Relaxed structures from a DFT study of interstitial H near the interface of pseudomorphic Al0.25Ga0.75N on GaN(0001)

They can include metastable forms and reference structures, such as a clean host or a free molecule. Learned potentials proposed many of the starting structures, and made any amorphous part.

A periodic cell (Al20Ga140HN160, charge +1), relaxed in r2SCAN:
321
Lattice="12.7344 0 0 0 11.0283 0 0 0 25.7721" pbc="T T T"
N -0.001 1.843 0.717
N 3.182 1.841 0.672
N 6.367 1.843 0.716
N 9.549 1.841 0.67
N 1.589 4.597 0.713
N 4.776 4.598 0.715
N 7.957 4.598 0.716
N 11.143 4.598 0.715
N -0.001 7.355 0.667
N 3.183 7.357 0.713
N 6.366 7.356 0.667
N 9.55 7.358 0.712
N 1.592 10.111 0.714
N 4.773 10.11 0.716
N 7.959 10.112 0.715
N 11.139 10.11 0.715
Ga 1.596 0.924 1.345
Ga 4.769 0.925 1.345
Ga 7.963 0.926 1.346
Ga 11.136 0.925 1.344
Ga 3.182 3.674 1.345
Ga 9.55 3.674 1.345
Ga 1.585 6.439 1.342
Ga 4.779 6.44 1.343
Ga 7.953 6.441 1.344
Ga 11.147 6.44 1.343
Ga -0.001 9.186 1.343
Ga 6.366 9.187 1.345
Ga -0.001 3.68 1.356
Ga 6.366 3.68 1.356
Ga 3.182 9.192 1.356
Ga 9.55 9.193 1.356
N 1.592 0.921 3.297
N 4.773 0.921 3.296
N 7.96 0.922 3.297
N 11.139 0.921 3.296
N -0.001 3.678 3.303
N 3.183 3.676 3.297
N 6.366 3.678 3.304
N 9.55 3.676 3.296
N 1.589 6.436 3.295
N 4.776 6.436 3.295
N 7.956 6.436 3.296
N 11.143 6.436 3.295
N 3.182 9.191 3.303
N 6.366 9.19 3.297
N 9.549 9.192 3.303
N 12.733 9.19 3.295
Ga -0.001 1.839 3.935
Ga 3.183 1.84 3.938
Ga 6.366 1.839 3.936
Ga 9.55 1.84 3.939
Ga 1.591 4.597 3.935
Ga 4.774 4.597 3.935
Ga 7.959 4.597 3.935
Ga 11.141 4.597 3.935
Ga -0.001 7.353 3.937
Ga 3.182 7.352 3.934
Ga 6.366 7.354 3.938
Ga 9.55 7.353 3.935
Ga 1.59 10.111 3.935
Ga 4.775 10.111 3.935
Ga 7.957 10.111 3.936
Ga 11.143 10.111 3.935
N -0.001 1.838 5.888
N 3.183 1.838 5.89
N 6.367 1.838 5.889
N 9.55 1.838 5.891
N 1.591 4.595 5.888
N 4.774 4.595 5.888
N 7.958 4.595 5.888
N 11.141 4.595 5.888
N -0.001 7.352 5.889
N 3.183 7.352 5.888
N 6.366 7.352 5.891
N 9.55 7.352 5.888
N 1.591 10.109 5.888
N 4.775 10.109 5.889
N 7.958 10.109 5.889
N 11.142 10.109 5.889
Ga 1.59 0.918 6.523
Ga 4.775 0.919 6.524
Ga 7.958 0.919 6.525
Ga 11.142 0.919 6.524
Ga -0.001 3.676 6.523
Ga 3.183 3.676 6.524
Ga 6.366 3.676 6.524
Ga 9.55 3.676 6.524
Ga 1.591 6.433 6.524
Ga 4.774 6.433 6.524
Ga 7.958 6.433 6.524
Ga 11.142 6.433 6.524
Ga -0.001 9.19 6.523
Ga 3.182 9.19 6.523
Ga 6.366 9.19 6.525
Ga 9.55 9.19 6.524
N 1.591 0.917 8.478
N 4.775 0.918 8.48
N 7.958 0.917 8.481
N 11.142 0.918 8.479
N -0.001 3.675 8.481
N 3.182 3.675 8.479
N 6.366 3.674 8.482
N 9.55 3.675 8.48
N 1.591 6.431 8.479
N 4.774 6.431 8.479
N 7.958 6.431 8.479
N 11.142 6.431 8.479
N -0.001 9.188 8.478
N 3.182 9.188 8.481
N 6.366 9.188 8.48
N 9.55 9.188 8.482
Ga 0 1.836 9.111
Ga 3.182 1.837 9.109
Ga 6.366 1.835 9.113
Ga 9.55 1.836 9.111
Ga 1.592 4.594 9.112
Ga 4.773 4.594 9.112
Ga 7.959 4.594 9.112
Ga 11.141 4.594 9.112
Ga 3.182 7.349 9.112
Ga 6.366 7.349 9.109
Ga 9.55 7.348 9.111
Ga -0.001 7.35 9.11
Ga 1.59 10.108 9.112
Ga 4.775 10.108 9.111
Ga 7.957 10.108 9.113
Ga 11.144 10.108 9.111
N 0.001 1.833 11.07
N 3.182 1.836 11.065
N 6.367 1.832 11.074
N 9.55 1.835 11.069
N 1.593 4.594 11.071
N 4.772 4.593 11.071
N 7.96 4.594 11.071
N 11.14 4.594 11.071
N 0 7.349 11.066
N 3.183 7.346 11.071
N 6.366 7.347 11.066
N 9.55 7.344 11.07
N 1.589 10.108 11.07
N 4.776 10.107 11.07
N 7.956 10.106 11.074
N 11.146 10.107 11.069
Ga 1.593 0.917 11.703
Ga 4.77 0.916 11.7
Ga 7.96 0.917 11.701
Ga 11.144 0.916 11.7
Ga 0 3.673 11.693
Ga 3.182 3.671 11.704
Ga 6.366 3.675 11.691
Ga 9.551 3.674 11.701
Ga 1.589 6.431 11.704
Ga 4.774 6.43 11.704
Ga 7.957 6.43 11.704
Ga 11.145 6.431 11.703
Ga 0 9.185 11.703
Ga 3.181 9.186 11.692
Ga 6.363 9.182 11.698
Ga 9.554 9.184 11.687
N 0 3.672 13.644
N 6.365 3.675 13.645
N 3.181 9.186 13.643
N 9.555 9.181 13.64
N 1.622 0.933 13.668
N 4.74 0.931 13.666
N 7.99 0.93 13.676
N 11.116 0.931 13.664
N 3.182 3.636 13.668
N 9.551 3.639 13.667
N 1.56 6.447 13.668
N 4.803 6.446 13.668
N 7.927 6.445 13.67
N 11.174 6.447 13.668
N 6.361 9.145 13.664
N 0 9.15 13.667
Al 9.561 1.838 14.25
Ga 7.958 10.087 14.246
Ga 0.002 1.836 14.277
Al 3.18 1.835 14.265
Ga 6.357 1.838 14.26
Ga 1.591 4.592 14.279
Ga 4.771 4.592 14.277
Ga 7.959 4.59 14.278
Ga 11.146 4.592 14.276
Al 0.001 7.348 14.266
Ga 3.181 7.348 14.277
Al 6.364 7.343 14.264
Ga 9.552 7.344 14.277
Ga 1.591 10.106 14.277
Ga 4.77 10.104 14.273
Ga 11.145 10.105 14.274
N 3.184 1.835 16.164
N 9.559 1.832 16.154
N 0.001 1.872 16.239
N 6.367 1.863 16.234
N 1.56 4.574 16.24
N 4.804 4.571 16.241
N 7.927 4.567 16.246
N 11.175 4.573 16.24
N 0 7.349 16.164
N 6.365 7.343 16.164
N 3.182 7.384 16.239
N 9.551 7.381 16.241
N 1.621 10.088 16.239
N 4.741 10.087 16.238
N 7.987 10.057 16.221
N 11.111 10.088 16.238
Ga 7.97 0.876 16.69
Ga 1.597 0.918 16.838
Ga 4.762 0.916 16.831
Ga 11.146 0.916 16.836
Al 0.002 3.674 16.837
Ga 3.179 3.666 16.841
Al 6.359 3.673 16.83
Ga 9.559 3.67 16.834
Ga 1.585 6.433 16.84
Ga 4.775 6.431 16.837
Ga 7.953 6.431 16.838
Ga 11.152 6.434 16.837
Ga 0.002 9.178 16.838
Al 3.178 9.185 16.835
Ga 6.353 9.17 16.824
Al 9.559 9.18 16.824
H 7.925 2.054 18.43
N -0.001 3.678 18.732
N 6.368 3.659 18.736
N 3.179 9.186 18.729
N 9.544 9.216 18.724
N 1.622 0.933 18.797
N 4.712 0.926 18.798
N 11.136 0.932 18.8
N 8.008 1.075 18.752
N 3.183 3.638 18.802
N 9.553 3.632 18.805
N 1.557 6.452 18.799
N 4.808 6.457 18.797
N 7.924 6.454 18.801
N 11.172 6.461 18.798
N 12.732 9.15 18.798
N 6.363 9.168 18.791
Al 3.158 1.841 19.41
Ga 0.02 1.85 19.412
Ga 1.585 4.596 19.41
Ga 4.771 4.604 19.409
Ga 7.954 4.599 19.421
Ga 11.157 4.605 19.409
Al 6.362 7.348 19.405
Al 0.002 7.353 19.407
Ga 3.177 7.357 19.409
Ga 9.552 7.356 19.408
Ga 7.956 10.023 19.427
Ga 1.594 10.104 19.409
Ga 4.747 10.098 19.415
Ga 11.153 10.105 19.414
Ga 6.216 1.871 19.491
Al 9.665 1.861 19.463
N 3.183 1.841 21.297
N 9.563 1.843 21.317
N 0 7.356 21.294
N 6.368 7.363 21.291
N 7.991 10.116 21.345
N 0.002 1.881 21.367
N 6.354 1.88 21.396
N 1.559 4.579 21.365
N 4.809 4.582 21.363
N 7.925 4.58 21.37
N 11.175 4.583 21.364
N 3.183 7.393 21.363
N 9.548 7.402 21.36
N 1.624 10.094 21.365
N 4.739 10.094 21.366
N 11.112 10.095 21.366
Ga 1.597 0.925 21.981
Ga 4.747 0.917 22.003
Ga 7.969 0.94 21.986
Ga 11.152 0.921 21.995
Al 0.001 3.682 21.978
Ga 3.181 3.674 21.978
Al 6.364 3.694 21.992
Ga 9.555 3.684 21.989
Ga 1.584 6.439 21.976
Ga 4.779 6.444 21.976
Ga 7.951 6.447 21.978
Ga 11.15 6.445 21.976
Ga 0.003 9.182 21.978
Al 3.177 9.19 21.978
Ga 6.357 9.188 21.98
Al 9.557 9.198 21.976
N 1.626 0.943 23.93
N 4.737 0.941 23.941
N 7.993 0.945 23.928
N 11.109 0.942 23.937
N 3.183 3.639 23.929
N 9.55 3.642 23.933
N 6.366 3.682 23.873
N 12.733 3.68 23.866
N 1.556 6.457 23.927
N 4.81 6.458 23.926
N 7.923 6.459 23.926
N 11.175 6.459 23.926
N 3.183 9.194 23.866
N 6.369 9.157 23.925
N 9.546 9.198 23.86
N 12.733 9.154 23.928
Ga 0.002 1.849 24.543
Ga 6.365 1.848 24.544
Ga 1.587 4.597 24.538
Ga 4.776 4.599 24.541
Ga 7.955 4.6 24.543
Ga 11.148 4.599 24.541
Al -0.001 7.356 24.545
Ga 3.182 7.36 24.538
Al 6.367 7.356 24.546
Ga 9.55 7.362 24.537
Ga 1.594 10.11 24.54
Ga 4.768 10.107 24.544
Ga 7.962 10.112 24.543
Ga 11.139 10.109 24.542
Al 3.179 1.844 24.552
Al 9.552 1.843 24.55

A periodic cell (Al20Ga140HN160, charge +1), relaxed in r2SCAN:
321
Lattice="12.7344 0 0 0 11.0283 0 0 0 25.7721" pbc="T T T"
N 3.177 1.843 0.677
N 6.363 1.843 0.717
N 9.545 1.841 0.665
N 12.729 1.843 0.714
N 1.586 4.598 0.714
N 4.771 4.599 0.72
N 7.955 4.599 0.718
N 11.14 4.598 0.712
N 3.179 7.357 0.715
N 6.364 7.356 0.669
N 9.547 7.359 0.711
N 12.73 7.356 0.666
N 1.589 10.112 0.715
N 4.769 10.11 0.721
N 7.956 10.114 0.71
N 11.136 10.112 0.711
Ga 1.59 0.925 1.347
Ga 4.765 0.925 1.347
Ga 7.961 0.926 1.346
Ga 11.132 0.925 1.342
Ga 3.178 3.675 1.349
Ga 9.548 3.673 1.344
Ga 1.582 6.44 1.343
Ga 4.777 6.442 1.347
Ga 7.951 6.442 1.345
Ga 11.144 6.44 1.342
Ga 6.365 9.187 1.346
Ga 12.729 9.187 1.343
Ga 6.364 3.681 1.357
Ga 12.73 3.68 1.355
Ga 3.178 9.192 1.359
Ga 9.547 9.194 1.353
N 1.591 0.922 3.297
N 4.771 0.922 3.297
N 7.959 0.922 3.296
N 11.138 0.922 3.294
N 3.181 3.677 3.299
N 6.365 3.678 3.304
N 9.549 3.676 3.295
N 12.732 3.678 3.302
N 1.588 6.436 3.295
N 4.775 6.437 3.297
N 7.955 6.437 3.296
N 11.142 6.436 3.293
N 3.181 9.192 3.305
N 6.366 9.19 3.296
N 9.548 9.193 3.301
N 12.732 9.19 3.294
Ga 3.181 1.84 3.939
Ga 6.365 1.839 3.936
Ga 9.549 1.84 3.938
Ga 12.732 1.839 3.935
Ga 1.59 4.598 3.936
Ga 4.773 4.598 3.936
Ga 7.958 4.598 3.935
Ga 11.14 4.598 3.934
Ga 3.181 7.353 3.936
Ga 6.366 7.354 3.939
Ga 9.549 7.354 3.934
Ga 12.732 7.354 3.937
Ga 1.588 10.111 3.935
Ga 4.774 10.111 3.936
Ga 7.957 10.112 3.936
Ga 11.141 10.112 3.933
N 0 1.838 5.887
N 3.184 1.839 5.891
N 6.367 1.838 5.889
N 9.551 1.839 5.89
N 1.592 4.596 5.888
N 4.775 4.596 5.889
N 7.959 4.596 5.888
N 11.142 4.596 5.887
N 0 7.353 5.888
N 3.184 7.352 5.889
N 6.367 7.353 5.891
N 9.551 7.353 5.887
N 1.592 10.11 5.888
N 4.776 10.11 5.889
N 7.959 10.11 5.888
N 11.143 10.11 5.887
Ga 1.592 0.919 6.524
Ga 4.776 0.919 6.525
Ga 7.959 0.919 6.525
Ga 11.143 0.919 6.523
Ga 0 3.677 6.523
Ga 3.184 3.677 6.525
Ga 6.367 3.676 6.525
Ga 9.551 3.677 6.524
Ga 1.592 6.434 6.524
Ga 4.775 6.433 6.525
Ga 7.96 6.433 6.523
Ga 11.143 6.434 6.522
Ga 0 9.191 6.522
Ga 3.184 9.19 6.524
Ga 6.367 9.191 6.525
Ga 9.551 9.19 6.523
N 1.595 0.918 8.478
N 4.778 0.918 8.479
N 7.961 0.918 8.48
N 11.145 0.918 8.477
N 0.003 3.676 8.479
N 3.186 3.675 8.479
N 6.369 3.675 8.482
N 9.553 3.676 8.478
N 1.594 6.432 8.478
N 4.777 6.431 8.479
N 7.961 6.431 8.477
N 11.145 6.432 8.476
N 0.003 9.189 8.476
N 3.186 9.189 8.481
N 6.369 9.189 8.48
N 9.552 9.188 8.48
Ga 0.004 1.836 9.11
Ga 3.186 1.837 9.111
Ga 6.37 1.836 9.113
Ga 9.554 1.837 9.109
Ga 1.596 4.595 9.112
Ga 4.777 4.594 9.114
Ga 7.962 4.595 9.112
Ga 11.145 4.595 9.11
Ga 3.186 7.35 9.113
Ga 6.369 7.35 9.11
Ga 9.553 7.348 9.11
Ga 0.002 7.351 9.109
Ga 1.593 10.109 9.111
Ga 4.778 10.109 9.112
Ga 7.96 10.108 9.112
Ga 11.147 10.108 9.108
N 0.007 1.834 11.067
N 3.189 1.836 11.066
N 6.372 1.833 11.073
N 9.556 1.836 11.066
N 1.599 4.594 11.07
N 4.778 4.593 11.073
N 7.963 4.594 11.07
N 11.146 4.595 11.067
N 0.004 7.349 11.064
N 3.188 7.347 11.071
N 6.371 7.348 11.065
N 9.554 7.344 11.068
N 1.594 10.108 11.069
N 4.781 10.109 11.07
N 7.961 10.107 11.071
N 11.151 10.106 11.065
Ga 1.599 0.917 11.702
Ga 4.778 0.917 11.704
Ga 7.966 0.917 11.7
Ga 11.15 0.915 11.694
Ga 0.005 3.674 11.69
Ga 3.187 3.672 11.704
Ga 6.371 3.674 11.694
Ga 9.556 3.676 11.697
Ga 1.594 6.432 11.703
Ga 4.78 6.431 11.705
Ga 7.961 6.431 11.704
Ga 11.149 6.431 11.702
Ga 0.005 9.185 11.701
Ga 3.187 9.188 11.692
Ga 6.368 9.183 11.698
Ga 9.559 9.184 11.684
N 0.006 3.674 13.64
N 6.372 3.671 13.65
N 3.189 9.187 13.644
N 9.562 9.18 13.634
N 1.632 0.933 13.666
N 4.752 0.934 13.672
N 8.001 0.931 13.671
N 11.127 0.93 13.655
N 3.188 3.638 13.669
N 9.557 3.644 13.66
N 1.566 6.448 13.667
N 4.81 6.446 13.671
N 7.932 6.445 13.67
N 11.18 6.448 13.665
N 6.367 9.146 13.662
N 0.007 9.15 13.665
Al 9.574 1.841 14.237
Ga 7.967 10.088 14.249
Ga 0.01 1.837 14.269
Al 3.189 1.836 14.264
Ga 6.374 1.833 14.271
Ga 1.596 4.593 14.276
Ga 4.778 4.591 14.279
Ga 7.965 4.59 14.279
Ga 11.151 4.594 14.274
Al 0.005 7.349 14.264
Ga 3.186 7.349 14.276
Al 6.371 7.345 14.265
Ga 9.558 7.345 14.275
Ga 1.596 10.105 14.274
Ga 4.779 10.104 14.275
Ga 11.15 10.104 14.271
N 9.591 1.843 16.129
N 3.193 1.837 16.165
N 0.015 1.875 16.229
N 1.566 4.576 16.239
N 4.812 4.57 16.246
N 7.93 4.566 16.248
N 11.18 4.574 16.237
N 0.004 7.348 16.162
N 6.372 7.347 16.165
N 3.187 7.387 16.238
N 9.555 7.377 16.238
N 1.627 10.088 16.236
N 4.749 10.091 16.243
N 8 10.059 16.21
N 11.117 10.086 16.234
N 6.393 1.855 16.253
Ga 8.024 0.886 16.71
Ga 1.601 0.917 16.828
Ga 4.776 0.919 16.822
Ga 11.163 0.916 16.825
Al 0.006 3.675 16.832
Ga 3.183 3.668 16.837
Al 6.37 3.665 16.828
Ga 9.562 3.666 16.83
Ga 1.588 6.436 16.837
Ga 4.782 6.437 16.83
Ga 7.957 6.43 16.839
Ga 11.155 6.432 16.837
Ga 0.005 9.177 16.836
Al 3.184 9.188 16.834
Ga 6.37 9.178 16.829
Al 9.562 9.176 16.827
N 8.203 0.875 18.689
N -0.001 3.678 18.729
N 6.348 3.68 18.742
N 3.178 9.195 18.73
N 9.547 9.193 18.726
N 1.604 0.926 18.789
N 4.672 0.928 18.797
N 11.163 0.925 18.787
H 7.56 1.66 18.778
N 3.178 3.639 18.806
N 9.553 3.632 18.797
N 7.921 6.445 18.802
N 1.557 6.454 18.798
N 4.803 6.476 18.794
N 11.173 6.454 18.797
N 0 9.144 18.796
N 6.362 9.165 18.796
Ga 0.013 1.85 19.409
Al 3.102 1.839 19.408
Al 9.675 1.852 19.412
Ga 1.574 4.602 19.409
Ga 7.964 4.592 19.423
Ga 11.153 4.602 19.405
Ga 4.737 4.654 19.413
Ga 3.169 7.37 19.408
Al 6.368 7.357 19.406
Ga 9.552 7.356 19.404
Al 12.732 7.351 19.405
Ga 1.587 10.1 19.408
Ga 4.755 10.09 19.42
Ga 7.961 10.073 19.413
Ga 11.146 10.098 19.404
Ga 5.935 2.043 19.597
N 3.176 1.842 21.295
N 9.552 1.843 21.285
N 6.363 7.36 21.293
N 12.73 7.354 21.293
N 6.329 1.893 21.418
N 12.73 1.882 21.365
N 1.554 4.58 21.365
N 4.803 4.584 21.366
N 7.92 4.578 21.372
N 11.17 4.581 21.362
N 3.177 7.394 21.363
N 9.545 7.397 21.36
N 1.618 10.094 21.364
N 4.734 10.094 21.371
N 7.982 10.104 21.354
N 11.105 10.094 21.36
Ga 1.583 0.922 21.983
Ga 4.722 0.9 22.03
Ga 7.971 0.928 21.967
Ga 11.139 0.921 21.981
Ga 3.172 3.676 21.983
Al 6.362 3.717 22.017
Ga 9.552 3.676 21.98
Al 12.729 3.682 21.977
Ga 1.578 6.441 21.977
Ga 7.95 6.448 21.977
Ga 11.145 6.443 21.974
Ga 4.775 6.452 21.981
Al 3.17 9.189 21.98
Ga 6.36 9.186 21.981
Al 9.549 9.196 21.971
Ga 12.728 9.183 21.975
N 1.62 0.944 23.931
N 7.984 0.949 23.914
N 11.101 0.943 23.927
N 3.179 3.64 23.931
N 9.545 3.641 23.928
N 6.361 3.688 23.887
N 12.728 3.681 23.865
N 1.552 6.457 23.928
N 4.805 6.46 23.93
N 7.919 6.459 23.927
N 11.171 6.459 23.925
N 3.177 9.194 23.867
N 6.362 9.156 23.928
N 9.543 9.198 23.859
N 12.728 9.154 23.926
N 4.728 0.94 23.955
Ga 6.362 1.849 24.547
Al 9.545 1.844 24.544
Ga 12.727 1.849 24.54
Ga 1.58 4.598 24.54
Ga 4.768 4.603 24.55
Ga 7.956 4.603 24.547
Ga 11.143 4.599 24.538
Ga 3.176 7.361 24.541
Al 6.364 7.357 24.548
Ga 9.547 7.364 24.536
Al 12.729 7.356 24.544
Ga 1.588 10.11 24.541
Ga 7.958 10.114 24.536
Ga 11.133 10.11 24.537
Al 3.17 1.846 24.56
Ga 4.763 10.102 24.552

A periodic cell (Al20Ga140HN160, charge +1), relaxed in r2SCAN:
321
Lattice="12.7344 0 0 0 11.0283 0 0 0 25.7721" pbc="T T T"
N 3.179 1.839 0.677
N 6.362 1.84 0.725
N 9.547 1.838 0.679
N 12.731 1.841 0.722
N 1.586 4.594 0.718
N 4.772 4.595 0.723
N 7.953 4.595 0.726
N 11.141 4.595 0.722
N 3.179 7.354 0.719
N 6.363 7.351 0.678
N 9.547 7.353 0.724
N 12.73 7.353 0.673
N 1.589 10.109 0.719
N 4.769 10.108 0.725
N 7.956 10.108 0.725
N 11.138 10.108 0.725
Ga 1.593 0.922 1.347
Ga 4.765 0.923 1.349
Ga 7.96 0.922 1.349
Ga 11.134 0.923 1.348
Ga 3.178 3.671 1.347
Ga 9.547 3.671 1.349
Ga 1.582 6.436 1.343
Ga 4.775 6.437 1.347
Ga 11.145 6.436 1.347
Ga 6.363 9.184 1.349
Ga 12.731 9.184 1.346
Ga 6.362 3.677 1.36
Ga 12.731 3.677 1.358
Ga 7.95 6.437 1.35
Ga 3.178 9.19 1.358
Ga 9.547 9.19 1.36
N 1.589 0.92 3.301
N 4.769 0.92 3.303
N 7.957 0.92 3.303
N 11.136 0.92 3.302
N 3.179 3.674 3.3
N 6.363 3.676 3.31
N 9.547 3.674 3.303
N 12.73 3.676 3.308
N 1.586 6.434 3.297
N 4.773 6.435 3.301
N 7.953 6.434 3.304
N 11.14 6.434 3.301
N 3.179 9.19 3.308
N 6.363 9.189 3.303
N 9.546 9.191 3.31
N 12.73 9.188 3.3
Ga 3.179 1.838 3.939
Ga 6.363 1.837 3.937
Ga 9.547 1.838 3.941
Ga 12.73 1.837 3.935
Ga 1.588 4.596 3.934
Ga 4.77 4.596 3.936
Ga 7.956 4.595 3.937
Ga 11.138 4.596 3.935
Ga 3.179 7.351 3.934
Ga 6.362 7.353 3.94
Ga 9.547 7.352 3.936
Ga 12.731 7.352 3.937
Ga 1.587 10.11 3.934
Ga 4.772 10.11 3.937
Ga 7.954 10.11 3.938
Ga 11.139 10.11 3.937
N 3.18 1.838 5.893
N 6.364 1.837 5.894
N 9.546 1.838 5.896
N 12.73 1.838 5.891
N 1.588 4.596 5.888
N 4.772 4.595 5.891
N 7.955 4.594 5.894
N 11.138 4.595 5.891
N 3.179 7.352 5.889
N 6.363 7.354 5.894
N 9.547 7.353 5.892
N 12.731 7.352 5.891
N 1.587 10.11 5.889
N 4.772 10.11 5.894
N 7.955 10.111 5.895
N 11.139 10.11 5.894
Ga 1.587 0.918 6.52
Ga 4.772 0.92 6.525
Ga 7.955 0.919 6.527
Ga 11.139 0.92 6.524
Ga 3.178 3.677 6.521
Ga 6.362 3.676 6.524
Ga 9.548 3.676 6.525
Ga 12.731 3.677 6.52
Ga 1.588 6.433 6.522
Ga 4.77 6.434 6.521
Ga 7.955 6.434 6.52
Ga 11.139 6.434 6.521
Ga 3.178 9.19 6.521
Ga 6.364 9.191 6.525
Ga 9.546 9.191 6.524
Ga 12.732 9.19 6.521
N 1.587 0.918 8.476
N 4.772 0.921 8.484
N 7.955 0.919 8.489
N 11.138 0.921 8.484
N 3.177 3.678 8.476
N 6.362 3.675 8.487
N 9.548 3.675 8.484
N 12.732 3.677 8.479
N 1.588 6.433 8.479
N 4.769 6.434 8.477
N 7.955 6.434 8.475
N 11.14 6.434 8.477
N 3.178 9.189 8.479
N 6.365 9.191 8.485
N 9.545 9.191 8.486
N 12.732 9.19 8.477
Ga 0 1.84 9.106
Ga 3.176 1.841 9.104
Ga 6.364 1.837 9.116
Ga 9.547 1.838 9.114
Ga 1.589 4.597 9.111
Ga 4.766 4.598 9.106
Ga 7.956 4.599 9.103
Ga 11.142 4.598 9.106
Ga 6.362 7.349 9.103
Ga 9.548 7.347 9.105
Ga 3.178 7.351 9.11
Ga 12.732 7.353 9.108
Ga 1.587 10.11 9.11
Ga 4.768 10.108 9.104
Ga 7.954 10.111 9.116
Ga 11.144 10.108 9.104
N 0.001 1.839 11.064
N 3.175 1.842 11.059
N 6.365 1.835 11.091
N 9.545 1.837 11.086
N 1.591 4.598 11.071
N 4.763 4.599 11.064
N 7.958 4.603 11.062
N 11.143 4.599 11.064
N 6.362 7.346 11.059
N 9.549 7.344 11.064
N 3.178 7.35 11.07
N 12.733 7.353 11.065
N 1.586 10.112 11.069
N 4.767 10.107 11.062
N 7.953 10.113 11.091
N 11.148 10.108 11.062
Ga 1.589 0.92 11.702
Ga 4.753 0.913 11.683
Ga 7.957 0.921 11.708
Ga 11.154 0.914 11.685
Ga -0.001 3.677 11.693
Ga 3.177 3.676 11.704
Ga 6.361 3.694 11.672
Ga 9.551 3.692 11.685
Ga 1.586 6.434 11.706
Ga 4.768 6.434 11.702
Ga 7.954 6.438 11.701
Ga 11.146 6.435 11.702
Ga 0.001 9.186 11.704
Ga 3.174 9.188 11.693
Ga 6.348 9.178 11.683
Ga 9.562 9.18 11.672
N 4.714 0.927 13.646
N 11.133 0.929 13.645
N 6.358 3.707 13.622
N 9.554 3.668 13.645
N 12.732 3.676 13.644
N 6.34 9.136 13.646
N 3.176 9.19 13.644
N 9.571 9.172 13.622
N 1.618 0.935 13.666
N 3.179 3.639 13.668
N 1.557 6.451 13.669
N 4.795 6.452 13.666
N 7.925 6.455 13.667
N 11.177 6.453 13.666
N -0.001 9.154 13.667
N 7.987 0.938 13.758
Ga 6.279 1.888 14.196
Al 9.622 1.882 14.193
Ga 7.955 10.012 14.196
Ga 0.009 1.841 14.284
Al 3.165 1.84 14.271
Ga 1.588 4.598 14.285
Ga 4.758 4.607 14.285
Ga 7.958 4.603 14.278
Ga 11.152 4.606 14.284
Al 6.355 7.339 14.27
Ga 9.557 7.338 14.284
Al 0.001 7.354 14.272
Ga 3.175 7.354 14.285
Ga 1.587 10.109 14.285
Ga 4.761 10.104 14.28
Ga 11.149 10.107 14.279
Ga 7.962 0.923 16.125
N 9.595 1.866 16.106
N 3.184 1.837 16.167
N 6.337 1.89 16.189
N 12.731 1.874 16.242
N 1.558 4.577 16.242
N 4.805 4.576 16.242
N 7.925 4.574 16.237
N 11.169 4.578 16.242
N 3.181 7.389 16.242
N 6.364 7.354 16.166
N 9.547 7.39 16.241
N 12.731 7.354 16.167
N 1.619 10.092 16.242
N 4.744 10.093 16.238
N 7.986 10.06 16.189
N 11.104 10.095 16.238
Al 6.366 3.683 16.846
Al 12.732 3.677 16.846
Ga 7.949 6.438 16.85
Al 3.177 9.189 16.846
Al 9.554 9.19 16.845
Ga 12.733 9.183 16.85
Ga 1.595 0.922 16.85
Ga 4.759 0.917 16.851
Ga 11.143 0.917 16.852
Ga 3.179 3.67 16.851
Ga 9.547 3.682 16.852
Ga 1.582 6.437 16.85
Ga 4.775 6.437 16.85
Ga 11.148 6.439 16.85
Ga 6.354 9.18 16.851
H 7.905 0.893 18.038
N 6.363 3.669 18.736
N 12.73 3.676 18.736
N 3.182 9.193 18.736
N 9.539 9.193 18.736
N 1.62 0.937 18.805
N 4.741 0.94 18.805
N 11.1 0.941 18.805
N 3.18 3.638 18.806
N 9.546 3.632 18.805
N 7.921 6.448 18.805
N 1.554 6.454 18.805
N 4.803 6.452 18.804
N 11.171 6.453 18.805
N 6.366 9.152 18.805
N 12.726 9.155 18.805
N 7.978 0.933 19.043
Ga 0.001 1.847 19.417
Al 3.172 1.839 19.416
Ga 1.582 4.594 19.416
Ga 4.771 4.597 19.418
Ga 7.948 4.59 19.423
Ga 11.15 4.596 19.418
Al 6.36 7.345 19.416
Ga 3.178 7.36 19.416
Ga 9.549 7.352 19.418
Al 12.731 7.354 19.414
Ga 1.593 10.105 19.417
Ga 4.764 10.105 19.424
Ga 11.132 10.105 19.422
Ga 6.305 1.877 19.483
Al 9.592 1.865 19.469
Ga 7.96 10.04 19.483
N 3.18 1.837 21.301
N 9.554 1.843 21.336
N 6.363 7.353 21.302
N 12.73 7.353 21.3
N 6.353 1.882 21.413
N 12.73 1.875 21.371
N 1.555 4.576 21.37
N 4.805 4.577 21.372
N 7.921 4.575 21.376
N 11.17 4.577 21.371
N 3.179 7.391 21.37
N 9.547 7.39 21.372
N 1.62 10.091 21.37
N 4.74 10.091 21.375
N 7.987 10.079 21.412
N 11.103 10.091 21.375
Ga 1.594 0.923 21.982
Ga 4.753 0.919 22.002
Ga 7.961 0.923 22.003
Ga 11.14 0.92 21.999
Ga 3.178 3.668 21.982
Al 6.36 3.686 22.002
Ga 9.548 3.678 21.999
Al 12.731 3.676 21.982
Ga 1.581 6.437 21.98
Ga 4.776 6.438 21.983
Ga 7.948 6.438 21.985
Ga 11.147 6.438 21.983
Al 3.177 9.19 21.982
Ga 6.354 9.175 22.002
Al 9.553 9.184 22.001
Ga 12.731 9.182 21.982
N 1.622 0.94 23.935
N 4.733 0.937 23.947
N 7.989 0.939 23.948
N 11.106 0.938 23.945
N 3.179 3.636 23.935
N 9.546 3.639 23.946
N 6.363 3.681 23.885
N 12.729 3.676 23.871
N 1.553 6.453 23.933
N 4.806 6.454 23.935
N 7.92 6.454 23.937
N 11.174 6.453 23.935
N 6.36 9.148 23.948
N 3.179 9.191 23.872
N 9.55 9.188 23.885
N 12.73 9.15 23.934
Ga 6.361 1.844 24.549
Ga 12.732 1.844 24.546
Ga 1.583 4.593 24.54
Ga 4.772 4.595 24.547
Ga 11.145 4.594 24.546
Ga 3.179 7.357 24.541
Ga 9.548 7.354 24.548
Al 12.731 7.352 24.549
Ga 1.591 10.107 24.542
Ga 7.959 10.105 24.55
Al 3.177 1.839 24.555
Al 9.548 1.839 24.557
Ga 7.951 4.596 24.551
Al 6.362 7.35 24.556
Ga 4.764 10.105 24.551
Ga 11.138 10.106 24.55
